Relaxed point defects in InNbO4 (P2/c)

Each is one defect in a periodic cell, named by the atoms that it adds and removes. Nearby atoms may have rearranged, and its site needn't be the most stable one. Unless it was free, the lattice is the bulk crystal's, which may come from another functional.

O in place of one In atom (In15Nb16O65, charge -3), loosely relaxed in r2SCAN+rVV10:
96
Lattice="9.6989 -5.775 0.0101 -9.6989 -5.775 -0.0101 0.1927 -5.775 -10.277" pbc="T T T"
O -3.467 -14.913 -10.124
O 1.622 -14.989 -9.967
O -3.286 -9.27 -9.978
O 1.552 -9.25 -9.931
O -3.432 -12.228 -9.753
O 1.352 -12.22 -9.791
O 6.207 -12.175 -9.814
O 1.425 -6.448 -9.805
Nb -2.197 -13.485 -8.989
Nb 2.595 -13.448 -9.017
In -4.645 -10.518 -8.984
In 0.173 -10.514 -9.007
In 5.047 -10.497 -9.001
Nb -2.229 -7.588 -9.018
Nb 2.577 -7.576 -8.976
O 8.005 -9.734 -8.523
O -5.802 -12.218 -8.195
O -1.012 -12.153 -8.217
O 3.857 -12.211 -8.243
O -1.045 -6.519 -8.17
O -1.212 -9.262 -8.06
O 3.66 -9.263 -8.006
O -6.019 -9.238 -8.039
O -0.798 -14.739 -7.692
O -3.358 -8.109 -7.42
O 1.515 -8.096 -7.374
O 6.384 -8.082 -7.36
O 1.619 -13.772 -7.31
O -3.527 -10.907 -7.199
O 1.299 -10.891 -7.223
O 6.07 -10.902 -7.159
O 1.402 -5.178 -7.123
Nb -7.174 -9.717 -6.46
Nb -2.277 -9.688 -6.457
In -4.748 -6.846 -6.457
In 0.145 -6.767 -6.482
In 0.112 -12.591 -6.436
Nb 2.565 -9.721 -6.434
Nb 7.411 -9.704 -6.434
In 4.98 -6.824 -6.4
O -5.866 -10.883 -5.634
O -1.043 -10.886 -5.626
O 3.755 -10.932 -5.588
O -1.064 -5.126 -5.621
O -1.234 -8.067 -5.496
O -6.052 -8.091 -5.386
O 3.615 -8.109 -5.449
O 8.454 -8.078 -5.403
O -3.37 -9.224 -4.857
O 1.466 -9.252 -4.828
O 6.322 -9.273 -4.826
O -8.231 -9.238 -4.812
O 1.257 -12.205 -4.66
O -3.596 -6.416 -4.674
O 1.239 -6.471 -4.623
O 6.111 -6.44 -4.633
In -4.778 -10.444 -3.883
Nb -2.341 -7.601 -3.896
In 0.094 -4.723 -3.862
In 0.087 -10.495 -3.847
In 4.917 -10.505 -3.83
Nb 2.513 -7.65 -3.843
Nb -7.193 -7.604 -3.845
Nb 7.362 -7.618 -3.827
O -1.072 -12.23 -3.07
O -1.093 -6.425 -3.066
O 3.739 -6.418 -3.084
O -5.945 -6.439 -3.017
O -6.17 -9.232 -2.874
O -1.305 -9.231 -2.924
O 3.55 -9.237 -2.876
O -1.312 -3.489 -2.9
O -3.464 -8.081 -2.354
O 6.25 -8.118 -2.251
O 1.415 -8.108 -2.244
O 1.386 -2.297 -2.239
O 1.23 -10.901 -2.106
O -3.626 -5.159 -2.08
O 1.204 -5.118 -2.071
O 6.029 -5.123 -2.136
Nb -2.384 -9.726 -1.299
In 0.045 -6.844 -1.3
In 4.891 -6.806 -1.313
Nb -2.393 -3.951 -1.285
Nb 2.445 -3.911 -1.263
Nb 2.439 -9.728 -1.199
In -4.774 -6.889 -1.239
In 0.043 -0.983 -1.211
O -1.267 -10.971 -0.631
O -5.954 -5.145 -0.484
O -1.128 -5.135 -0.519
O 3.684 -5.124 -0.501
O -1.363 -8.079 -0.364
O 3.559 -8.078 -0.339
O -1.342 -2.329 -0.343
O 3.473 -2.315 -0.315

O in place of one In atom (In15Nb16O65, charge -5), loosely relaxed in r2SCAN+rVV10:
96
Lattice="9.6989 -5.775 0.0101 -9.6989 -5.775 -0.0101 0.1927 -5.775 -10.277" pbc="T T T"
O -3.258 -9.277 -9.967
O 1.582 -9.316 -9.899
O 6.332 -9.251 -9.923
O 1.445 -15.227 -9.797
O 1.298 -12.292 -9.814
O 6.207 -12.208 -9.818
O 1.46 -6.587 -9.807
O -3.493 -12.223 -9.747
O 0.354 -15.939 -9.335
Nb 2.566 -13.628 -9.177
In 0.19 -10.587 -9.005
In 4.959 -10.597 -9
In -4.637 -10.513 -8.96
Nb -2.219 -7.588 -9.031
Nb -2.264 -13.489 -8.935
Nb 2.628 -7.623 -8.931
O -5.81 -12.2 -8.173
O -1.028 -12.226 -8.185
O 3.81 -12.235 -8.234
O -1.176 -9.285 -8.061
O -1.074 -6.493 -8.148
O -1.328 -14.971 -7.963
O 3.654 -9.288 -7.99
O -5.989 -9.223 -8.017
O -3.333 -8.118 -7.42
O 1.499 -8.123 -7.363
O 1.537 -13.862 -7.308
O 6.264 -8.066 -7.326
O -3.495 -10.901 -7.186
O 1.279 -10.915 -7.208
O 6.113 -10.924 -7.212
O 1.453 -5.234 -7.046
Nb -7.22 -9.659 -6.463
Nb -2.241 -9.681 -6.452
Nb 7.376 -9.733 -6.454
In -4.808 -6.884 -6.515
In 0.14 -6.764 -6.476
In 0.139 -12.627 -6.428
Nb 2.537 -9.736 -6.42
In 4.949 -6.785 -6.355
O -5.853 -10.841 -5.655
O -1.024 -10.883 -5.606
O 3.769 -10.924 -5.604
O -1.074 -5.128 -5.596
O -1.241 -8.055 -5.485
O 3.575 -8.098 -5.473
O 8.448 -8.097 -5.46
O -6.057 -8.098 -5.343
O -3.36 -9.214 -4.854
O 1.439 -9.256 -4.834
O -8.24 -9.231 -4.771
O 6.293 -9.224 -4.798
O 1.259 -12.202 -4.656
O -3.625 -6.423 -4.718
O 1.208 -6.504 -4.597
O 6.124 -6.401 -4.606
In -4.824 -10.386 -3.918
Nb -2.386 -7.595 -3.893
Nb 7.377 -7.622 -3.869
In 0.091 -4.75 -3.871
In 0.1 -10.485 -3.789
In 4.912 -10.488 -3.849
Nb 2.526 -7.676 -3.824
Nb -7.211 -7.588 -3.808
O -1.057 -12.247 -3.093
O -1.139 -6.416 -3.062
O 3.731 -6.379 -3.14
O -5.956 -6.399 -3.027
O -6.188 -9.2 -2.86
O -1.331 -9.203 -2.908
O 3.549 -9.213 -2.945
O -1.29 -3.488 -2.911
O 6.298 -8.08 -2.256
O -3.51 -8.017 -2.323
O 1.399 -8.07 -2.213
O 5.954 -5.004 -2.164
O 1.386 -2.263 -2.195
O 1.183 -10.831 -2.051
O -3.623 -5.111 -2.094
O 1.177 -5.102 -2.066
In 4.953 -6.724 -1.392
Nb -2.425 -9.668 -1.276
In -0.011 -6.833 -1.305
Nb -2.378 -3.911 -1.295
Nb 2.42 -3.901 -1.252
In -4.839 -6.789 -1.235
In 0.054 -0.867 -1.185
Nb 2.481 -9.55 -1.087
O 8.222 -5.285 -0.681
O -1.149 -5.125 -0.503
O 3.678 -5.12 -0.543
O -1.434 -8.054 -0.356
O 3.68 -7.995 -0.444
O -5.946 -5.093 -0.448
O 3.532 -2.351 -0.288
O -1.311 -2.315 -0.347

O in place of one In atom (In15Nb16O65, charge -2, atomic moments summing to 0.9 μB), loosely relaxed in r2SCAN+rVV10:
96
Lattice="9.6989 -5.775 0.0101 -9.6989 -5.775 -0.0101 0.1927 -5.775 -10.277" pbc="T T T"
O -3.345 -14.961 -9.985
O 1.596 -14.964 -9.962
O -3.29 -9.267 -9.986
O -3.483 -12.131 -9.853
O 1.577 -9.239 -9.928
O 1.343 -12.199 -9.791
O 6.211 -12.183 -9.805
O 1.447 -6.444 -9.816
Nb -2.304 -13.327 -9.109
Nb 2.573 -13.43 -9.003
In -4.693 -10.453 -8.98
In 0.179 -10.503 -9.017
In 5.036 -10.517 -8.976
Nb -2.231 -7.606 -9.025
Nb 2.594 -7.568 -8.98
O 8.205 -9.917 -8.446
O -0.997 -12.25 -8.228
O -5.769 -12.215 -8.206
O 3.848 -12.207 -8.226
O -1.052 -6.531 -8.157
O -1.208 -9.278 -8.051
O -6.045 -9.216 -8.023
O 3.683 -9.244 -7.996
O -0.68 -14.91 -7.693
O -3.372 -8.128 -7.428
O 1.53 -8.089 -7.382
O 6.485 -8.109 -7.427
O 1.604 -13.776 -7.298
O -3.505 -10.931 -7.242
O 1.286 -10.887 -7.232
O 6.079 -10.903 -7.143
O 1.383 -5.185 -7.127
Nb -7.183 -9.735 -6.452
In 0.146 -6.795 -6.47
In 0.118 -12.583 -6.42
Nb -2.292 -9.688 -6.448
Nb 2.558 -9.718 -6.446
Nb 7.411 -9.73 -6.387
In -4.753 -6.862 -6.449
In 5.009 -6.85 -6.423
O -5.862 -10.898 -5.654
O -1.05 -10.887 -5.631
O 3.749 -10.934 -5.614
O -1.065 -5.147 -5.602
O -1.253 -8.069 -5.482
O -6.059 -8.109 -5.384
O 3.635 -8.113 -5.449
O 8.444 -8.081 -5.423
O 6.31 -9.264 -4.833
O -8.248 -9.245 -4.811
O -3.38 -9.232 -4.844
O 1.47 -9.242 -4.836
O 1.243 -12.199 -4.654
O -3.615 -6.422 -4.66
O 1.242 -6.468 -4.622
O 6.115 -6.444 -4.648
In -4.795 -10.457 -3.888
In 0.087 -10.478 -3.853
In 4.885 -10.477 -3.861
Nb -7.216 -7.617 -3.861
Nb -2.363 -7.601 -3.874
Nb 2.525 -7.646 -3.849
Nb 7.373 -7.606 -3.824
In 0.099 -4.738 -3.843
O -1.072 -12.217 -3.072
O -5.989 -6.397 -3.072
O -1.104 -6.426 -3.057
O 3.739 -6.406 -3.078
O -6.159 -9.216 -2.87
O -1.31 -9.23 -2.909
O 3.545 -9.216 -2.867
O -1.314 -3.487 -2.908
O -3.465 -8.059 -2.3
O 1.411 -8.092 -2.249
O 6.261 -8.096 -2.249
O 1.396 -2.293 -2.23
O 1.211 -10.884 -2.103
O -3.649 -5.127 -2.114
O 1.207 -5.11 -2.056
O 6.015 -5.105 -2.119
Nb -2.377 -9.741 -1.297
In -4.863 -6.827 -1.331
In 0.045 -6.839 -1.298
In 4.881 -6.81 -1.304
Nb -2.404 -3.948 -1.299
Nb 2.46 -3.91 -1.259
Nb 2.407 -9.703 -1.197
In 0.05 -0.987 -1.211
O -1.265 -10.981 -0.623
O -5.981 -5.122 -0.485
O -1.157 -5.149 -0.5
O 3.701 -5.116 -0.489
O -1.372 -8.076 -0.348
O 3.549 -8.072 -0.316
O -1.335 -2.341 -0.343
O 3.523 -2.322 -0.306

Nb in place of one O atom (In16Nb17O63, charge +1), loosely relaxed in r2SCAN+rVV10:
96
Lattice="9.6989 -5.775 0.0101 -9.6989 -5.775 -0.0101 0.1927 -5.775 -10.277" pbc="T T T"
O 1.546 -14.944 -10.075
O -3.29 -15.031 -9.953
O 1.588 -9.261 -9.976
O -3.32 -9.249 -10.016
O 1.419 -6.537 -9.896
O -3.52 -12.224 -9.778
O 1.325 -12.196 -9.76
O 6.198 -12.205 -9.793
In 0.406 -16.424 -9.051
Nb -2.262 -13.407 -8.998
Nb 2.596 -13.392 -9.032
In -4.648 -10.516 -9.03
In 0.151 -10.461 -9.049
In 5.006 -10.529 -9.031
Nb 2.659 -7.663 -8.995
Nb -2.248 -7.621 -9.006
O -1.043 -12.194 -8.204
O 3.811 -12.216 -8.185
O -1.065 -6.46 -8.186
O -5.965 -12.107 -8.14
O -6.054 -9.243 -8.135
O -1.329 -15.013 -7.966
O -1.244 -9.266 -8.047
O 3.681 -9.241 -8.029
O 1.433 -13.839 -7.36
O -3.387 -8.112 -7.417
O 1.517 -8.099 -7.44
O 6.237 -8.084 -7.388
O 1.296 -10.836 -7.271
O 6.083 -10.967 -7.238
O -3.571 -10.889 -7.207
Nb 0.172 -3.848 -6.554
Nb -6.914 -9.722 -6.457
In 0.102 -12.382 -6.426
Nb -2.327 -9.665 -6.439
Nb 2.56 -9.696 -6.42
Nb 7.096 -9.661 -6.385
In -4.744 -6.866 -6.423
In 0.234 -6.761 -6.427
In 4.953 -6.796 -6.387
O 3.777 -10.922 -5.629
O -1.061 -10.811 -5.583
O -1.215 -13.853 -5.501
O -5.931 -11.016 -5.503
O -6.135 -8.118 -5.465
O 3.567 -8.083 -5.484
O -1.259 -8.012 -5.481
O -1.239 -5.016 -5.472
O -8.334 -9.267 -4.904
O -3.418 -9.198 -4.839
O 1.474 -9.234 -4.837
O 6.153 -9.129 -4.789
O 1.258 -12.195 -4.654
O -3.621 -6.407 -4.651
O 6.157 -6.394 -4.647
O 1.21 -6.442 -4.496
Nb -2.343 -7.602 -3.871
In -4.721 -10.486 -3.809
In 4.884 -10.528 -3.835
In 0.103 -10.436 -3.816
Nb -7.231 -7.623 -3.843
Nb 2.54 -7.602 -3.84
Nb 7.378 -7.592 -3.84
In 0.072 -4.788 -3.678
O -1.084 -12.171 -3.078
O -5.984 -6.457 -3.062
O -1.132 -6.45 -2.98
O 3.791 -6.438 -3.031
O -6.189 -9.264 -2.935
O -1.31 -9.222 -2.878
O 3.575 -9.223 -2.882
O -1.309 -3.452 -2.905
O -3.451 -8.127 -2.272
O 1.405 -8.143 -2.286
O 6.309 -8.071 -2.254
O 1.368 -2.385 -2.296
O 1.244 -10.952 -2.098
O -3.656 -5.14 -2.1
O 1.232 -5.194 -1.991
O 6.094 -5.148 -2.049
Nb -2.365 -9.731 -1.262
Nb 2.472 -9.731 -1.309
In -4.797 -6.859 -1.305
In 0.057 -6.919 -1.255
In 4.911 -6.869 -1.28
Nb -2.41 -3.955 -1.295
Nb 2.486 -3.963 -1.277
In 0.011 -1.101 -1.324
O -1.09 -10.904 -0.481
O -5.993 -5.153 -0.505
O 3.71 -5.168 -0.505
O -1.161 -5.148 -0.519
O -1.37 -8.091 -0.294
O 3.498 -8.071 -0.329
O 3.555 -2.364 -0.32
O -1.34 -2.346 -0.317

Nb in place of one O atom (In16Nb17O63, charge +3), loosely relaxed in r2SCAN+rVV10:
96
Lattice="9.6989 -5.775 0.0101 -9.6989 -5.775 -0.0101 0.1927 -5.775 -10.277" pbc="T T T"
O 1.229 -13.136 -10.094
O 1.611 -9.342 -9.969
O -3.306 -15.003 -9.915
O -3.323 -9.196 -9.909
O -3.42 -12.215 -9.794
O 6.164 -12.154 -9.82
O 1.35 -6.557 -9.793
In 4.949 -10.507 -9.016
Nb 2.644 -7.64 -8.965
In 0.413 -16.228 -8.853
Nb 2.687 -13.586 -8.948
Nb -2.195 -13.346 -8.913
In -4.607 -10.556 -8.939
Nb -2.277 -7.506 -8.946
In 0.148 -10.262 -8.826
O 3.788 -12.251 -8.257
O -0.907 -12.149 -8.241
O -0.992 -6.329 -8.211
O -5.842 -12.243 -8.135
O -6.089 -9.342 -8.052
O -1.205 -14.988 -8.022
O 3.657 -9.262 -7.976
O -1.25 -9.093 -7.933
O 1.441 -8.198 -7.451
O 1.523 -13.947 -7.38
O -3.379 -8.069 -7.35
O 1.373 -10.979 -7.272
O 6.412 -8.032 -7.349
O -3.521 -10.934 -7.188
O 6.117 -10.9 -7.249
O 1.37 -5.199 -7.068
Nb 7.403 -9.735 -6.472
In 0.159 -12.643 -6.437
Nb -2.345 -9.701 -6.384
Nb 2.558 -9.738 -6.395
In 0.12 -6.9 -6.444
In 4.985 -6.868 -6.364
In -4.744 -6.804 -6.435
Nb -7.139 -9.716 -6.318
O -1.048 -10.924 -5.712
O -1.091 -5.177 -5.666
O -5.853 -10.9 -5.615
O 3.807 -10.926 -5.602
O 3.512 -8.058 -5.503
O -6.071 -8.065 -5.413
O -1.208 -8.126 -5.375
O 8.522 -8.143 -5.412
O -8.196 -9.184 -4.766
O 1.445 -9.25 -4.818
O 6.345 -9.215 -4.847
O -3.329 -9.268 -4.734
O 1.208 -6.382 -4.661
O 1.278 -12.174 -4.644
O -3.592 -6.466 -4.629
O 6.126 -6.429 -4.611
In 0.01 -4.615 -3.959
In -4.799 -10.495 -3.854
In 0.019 -10.513 -3.944
In 5.036 -10.501 -3.886
Nb -2.303 -7.599 -3.855
Nb 2.448 -7.567 -3.896
Nb 7.386 -7.625 -3.86
Nb -7.151 -7.521 -3.822
O -1.072 -12.188 -3.067
O 3.703 -6.409 -3.057
O -1.155 -6.319 -3.062
O 3.655 -9.165 -3.043
O -6.053 -9.118 -2.856
O -6.046 -6.207 -2.911
O -1.294 -3.427 -2.816
O -1.164 -9.212 -2.736
O -3.419 -8.125 -2.253
O 1.331 -8.012 -2.306
O 6.26 -8.084 -2.236
O 1.228 -4.982 -2.199
O 1.479 -2.217 -2.221
O 5.989 -5.178 -2.08
O 1.14 -10.714 -1.996
O -3.65 -5.109 -2.024
Nb 2.89 -9.887 -1.436
Nb -2.615 -9.717 -1.26
In -4.785 -6.879 -1.262
In 4.819 -6.888 -1.294
In -0.033 -6.36 -1.323
Nb 2.509 -3.892 -1.298
In -0.002 -1.078 -1.27
Nb -2.46 -3.851 -1.236
Nb 0.273 -9.16 -0.979
O -1.124 -10.778 -0.603
O 3.619 -5.228 -0.501
O -1.348 -8.018 -0.37
O 3.558 -8.321 -0.325
O -5.989 -5.338 -0.305
O -1.124 -4.942 -0.332
O 3.58 -2.401 -0.255
O -1.407 -2.231 -0.257

Nb in place of one O atom (In16Nb17O63, charge +5), loosely relaxed in r2SCAN+rVV10:
96
Lattice="9.6989 -5.775 0.0101 -9.6989 -5.775 -0.0101 0.1927 -5.775 -10.277" pbc="T T T"
O 1.161 -13.147 -10.11
O 1.582 -9.305 -9.991
O -3.332 -15.008 -9.923
O -3.373 -9.157 -9.927
O -3.43 -12.212 -9.799
O 6.138 -12.134 -9.839
O 1.348 -6.483 -9.785
Nb 2.682 -13.579 -8.954
In 4.925 -10.513 -9.013
Nb 2.632 -7.63 -8.958
In 0.334 -16.301 -8.867
Nb -2.215 -13.332 -8.905
In -4.606 -10.541 -8.941
Nb -2.321 -7.503 -8.948
In 0.14 -10.204 -8.792
O 3.777 -12.263 -8.254
O -0.91 -12.147 -8.267
O -1.031 -6.335 -8.2
O -1.179 -14.994 -8.063
O -5.85 -12.242 -8.143
O -6.111 -9.335 -8.077
O 3.637 -9.259 -7.983
O -1.278 -9.065 -7.918
O 1.425 -8.208 -7.455
O 1.494 -13.968 -7.434
O 6.421 -8.038 -7.358
O 1.375 -10.998 -7.287
O -3.409 -8.08 -7.346
O -3.528 -10.938 -7.197
O 6.112 -10.899 -7.248
O 1.344 -5.193 -7.097
In 0.146 -12.652 -6.459
Nb 7.41 -9.745 -6.483
In 0.098 -6.911 -6.451
Nb 2.553 -9.77 -6.407
Nb -2.365 -9.702 -6.375
In 4.998 -6.857 -6.378
In -4.745 -6.81 -6.422
Nb -7.155 -9.717 -6.329
O -1.052 -10.928 -5.73
O -1.102 -5.192 -5.664
O -5.886 -10.915 -5.619
O 3.81 -10.928 -5.592
O 3.532 -8.066 -5.519
O -6.091 -8.068 -5.424
O 8.524 -8.148 -5.417
O -1.201 -8.139 -5.347
O 6.35 -9.212 -4.873
O 1.467 -9.266 -4.806
O -8.2 -9.177 -4.778
O 1.271 -12.178 -4.66
O -3.329 -9.274 -4.717
O 1.197 -6.405 -4.651
O -3.598 -6.484 -4.607
O 6.118 -6.427 -4.619
In 0.01 -10.53 -3.964
Nb 2.476 -7.574 -3.971
In -0.005 -4.599 -3.973
In -4.821 -10.498 -3.863
In 5.073 -10.506 -3.9
Nb 7.385 -7.615 -3.869
Nb -2.293 -7.602 -3.845
Nb -7.162 -7.512 -3.827
O 3.677 -6.436 -3.057
O -1.094 -12.17 -3.04
O 3.693 -9.182 -2.995
O -1.133 -6.344 -3.025
O -6.103 -6.136 -2.865
O -6.04 -9.091 -2.849
O -1.314 -3.43 -2.819
O -1.171 -9.242 -2.711
O 1.37 -8.09 -2.273
O 6.236 -8.078 -2.257
O -3.423 -8.167 -2.242
O 1.248 -4.951 -2.24
O 1.473 -2.195 -2.231
O 5.956 -5.22 -2.083
O 1.108 -10.664 -1.992
O -3.657 -5.115 -2.02
Nb 2.886 -9.999 -1.501
Nb -2.683 -9.753 -1.258
In -4.774 -6.901 -1.273
In 4.77 -6.93 -1.285
In -0.034 -6.193 -1.275
Nb 2.517 -3.87 -1.294
In -0.003 -1.056 -1.263
Nb -2.494 -3.816 -1.247
Nb 0.178 -8.957 -1.059
O -1.054 -10.631 -0.507
O 3.572 -5.25 -0.495
O 3.467 -8.402 -0.362
O -1.401 -7.993 -0.422
O -5.979 -5.351 -0.317
O -1.169 -4.871 -0.279
O -1.439 -2.183 -0.262
O 3.571 -2.391 -0.246

Nb in place of one O atom (In16Nb17O63, charge +7), loosely relaxed in r2SCAN+rVV10:
96
Lattice="9.6989 -5.775 0.0101 -9.6989 -5.775 -0.0101 0.1927 -5.775 -10.277" pbc="T T T"
O 1.314 -12.893 -10.159
O -3.234 -14.971 -9.958
O 1.638 -9.311 -9.985
O -3.58 -9.039 -10.048
O 6.2 -12.058 -9.856
O -3.314 -12.192 -9.783
O 1.367 -6.467 -9.811
In 4.957 -10.472 -9.041
Nb 2.679 -7.619 -8.966
Nb -2.12 -13.336 -8.899
In -4.551 -10.555 -8.921
Nb -2.378 -7.541 -8.938
Nb 2.564 -13.573 -8.849
In -9.506 -10.723 -8.814
In 0.2 -10.193 -8.778
O 3.802 -12.301 -8.311
O -0.83 -12.139 -8.267
O -1.116 -15.02 -8.08
O -5.822 -12.263 -8.097
O -6.076 -9.312 -8.079
O -1.066 -6.461 -8.112
O -1.358 -9.156 -8
O 3.683 -9.243 -7.955
O 1.451 -8.213 -7.464
O 1.457 -13.921 -7.4
O -3.451 -8.107 -7.354
O 6.51 -8.027 -7.358
O 6.129 -10.887 -7.266
O -3.534 -10.959 -7.165
O 1.413 -10.985 -7.237
O 1.378 -5.185 -7.143
Nb 7.428 -9.75 -6.488
In 0.13 -12.594 -6.412
Nb -7.065 -9.771 -6.366
Nb -2.371 -9.703 -6.387
Nb 2.595 -9.749 -6.379
In 0.161 -6.941 -6.394
In 5.046 -6.912 -6.359
In -4.75 -6.777 -6.43
O -1.061 -10.924 -5.716
O -1.064 -5.194 -5.695
O -5.867 -10.952 -5.595
O 3.832 -10.915 -5.527
O -6.074 -8.096 -5.47
O -1.17 -8.165 -5.359
O 8.582 -8.169 -5.396
O 3.613 -8.1 -5.426
O 6.37 -9.175 -4.906
O -8.169 -9.191 -4.805
O 1.524 -9.231 -4.766
O -3.322 -9.23 -4.729
O 1.293 -6.332 -4.685
O 1.283 -12.164 -4.626
O -3.594 -6.442 -4.625
O 6.159 -6.396 -4.621
In 0.001 -10.47 -3.991
In -0.007 -4.569 -3.992
In -4.772 -10.459 -3.865
In 5.109 -10.418 -3.889
Nb -7.213 -7.62 -3.894
Nb -2.287 -7.559 -3.886
Nb 7.434 -7.576 -3.89
Nb 2.503 -7.516 -3.936
O -1.144 -6.279 -3.084
O -1.086 -12.134 -3.018
O 3.732 -6.391 -3.033
O -6.107 -6.18 -2.859
O -6.003 -9.075 -2.836
O -1.324 -3.417 -2.809
O -1.079 -9.181 -2.679
O 3.698 -9.098 -2.66
O 1.219 -7.885 -2.388
O 6.245 -8.071 -2.321
O -3.319 -8.153 -2.245
O 1.24 -4.918 -2.247
O 1.497 -2.201 -2.229
O 1.077 -10.685 -2.088
O 6.094 -5.157 -2.124
O -3.682 -5.123 -2.029
Nb 2.929 -10.48 -1.661
Nb -2.534 -9.721 -1.269
In 4.943 -6.811 -1.348
In -0.118 -6.126 -1.293
Nb 2.54 -3.905 -1.3
Nb -2.517 -3.797 -1.259
In -0.012 -1.104 -1.27
In -4.656 -6.988 -1.216
Nb 0.373 -8.893 -1.072
O -0.863 -10.545 -0.455
O 3.644 -5.277 -0.525
O -1.225 -7.949 -0.42
O -5.87 -5.473 -0.253
O -1.497 -2.164 -0.271
O -1.215 -4.803 -0.247
O 3.621 -2.427 -0.226
O 1.971 -9.442 -0.023

Nb in place of one O atom (In16Nb17O63, charge -1), loosely relaxed in r2SCAN+rVV10:
96
Lattice="9.6989 -5.775 0.0101 -9.6989 -5.775 -0.0101 0.1927 -5.775 -10.277" pbc="T T T"
O 1.563 -9.277 -9.972
O -3.293 -9.198 -9.939
O 6.232 -9.228 -9.879
O -3.521 -12.196 -9.76
O 6.264 -12.131 -9.816
O 1.325 -6.527 -9.8
O 1.347 -12.155 -9.701
Nb 2.499 -13.47 -9.053
In 4.928 -10.588 -8.964
In -4.653 -10.494 -8.969
Nb 2.608 -7.625 -8.99
Nb -2.202 -7.541 -8.994
In 0.407 -16.14 -8.882
Nb -2.308 -13.384 -8.866
In 0.183 -10.453 -8.913
O 3.855 -12.297 -8.255
O -5.878 -12.216 -8.155
O -0.959 -6.364 -8.204
O -1.038 -12.168 -8.147
O -6.119 -9.298 -8.054
O -1.259 -15.016 -7.958
O 3.619 -9.269 -8.03
O -1.195 -9.182 -8.004
O 1.47 -13.931 -7.392
O -3.327 -8.084 -7.397
O 1.476 -8.145 -7.429
O 6.302 -8.119 -7.273
O -3.555 -10.914 -7.208
O 1.298 -10.939 -7.176
O 6.123 -10.947 -7.214
O 1.351 -5.191 -7.099
In -4.759 -6.866 -6.468
In 0.118 -12.657 -6.429
Nb 7.371 -9.768 -6.418
Nb -7.122 -9.709 -6.392
Nb -2.323 -9.702 -6.443
Nb 2.558 -9.73 -6.415
In 0.153 -6.88 -6.414
In 4.948 -6.839 -6.386
O -1.084 -10.929 -5.678
O -5.883 -10.914 -5.62
O 3.791 -10.949 -5.637
O -1.07 -5.187 -5.645
O 3.592 -8.121 -5.498
O 8.481 -8.152 -5.419
O -6.079 -8.114 -5.443
O -1.227 -8.125 -5.431
O 1.436 -9.224 -4.869
O -3.373 -9.264 -4.813
O 6.335 -9.267 -4.781
O -8.226 -9.215 -4.815
O 1.268 -12.217 -4.679
O -3.621 -6.475 -4.671
O 1.24 -6.442 -4.63
O 6.119 -6.431 -4.639
In 0.046 -10.504 -3.963
In -4.792 -10.496 -3.872
In 4.953 -10.536 -3.874
Nb -2.323 -7.618 -3.879
Nb 2.535 -7.643 -3.854
Nb 7.363 -7.634 -3.863
In 0.058 -4.685 -3.925
Nb -7.186 -7.591 -3.848
O -1.095 -12.203 -3.1
O 3.774 -6.411 -3.065
O -1.207 -6.318 -3.123
O 3.638 -9.23 -2.986
O -5.951 -6.404 -3.032
O -6.122 -9.202 -2.887
O -1.283 -3.451 -2.853
O -1.23 -9.184 -2.811
O 1.503 -8.089 -2.301
O 1.152 -10.753 -2.181
O -3.437 -8.068 -2.23
O 6.28 -8.067 -2.243
O 1.431 -2.257 -2.249
O 6.019 -5.118 -2.103
O 1.197 -5.032 -2.146
O -3.659 -5.107 -2.043
In 4.906 -6.81 -1.299
In -0.036 -6.544 -1.308
Nb -2.433 -3.88 -1.276
Nb 2.466 -3.907 -1.281
In 0.036 -0.99 -1.319
Nb -2.634 -9.639 -1.198
Nb 2.718 -9.62 -1.213
In -4.835 -6.803 -1.249
Nb 0.193 -9.201 -1.047
O -1.215 -10.818 -0.625
O 3.672 -5.155 -0.521
O -1.175 -5.016 -0.401
O 3.666 -8.101 -0.278
O -6.059 -5.253 -0.337
O 3.507 -2.338 -0.313
O -1.354 -2.239 -0.319
O -1.45 -8.119 -0.109
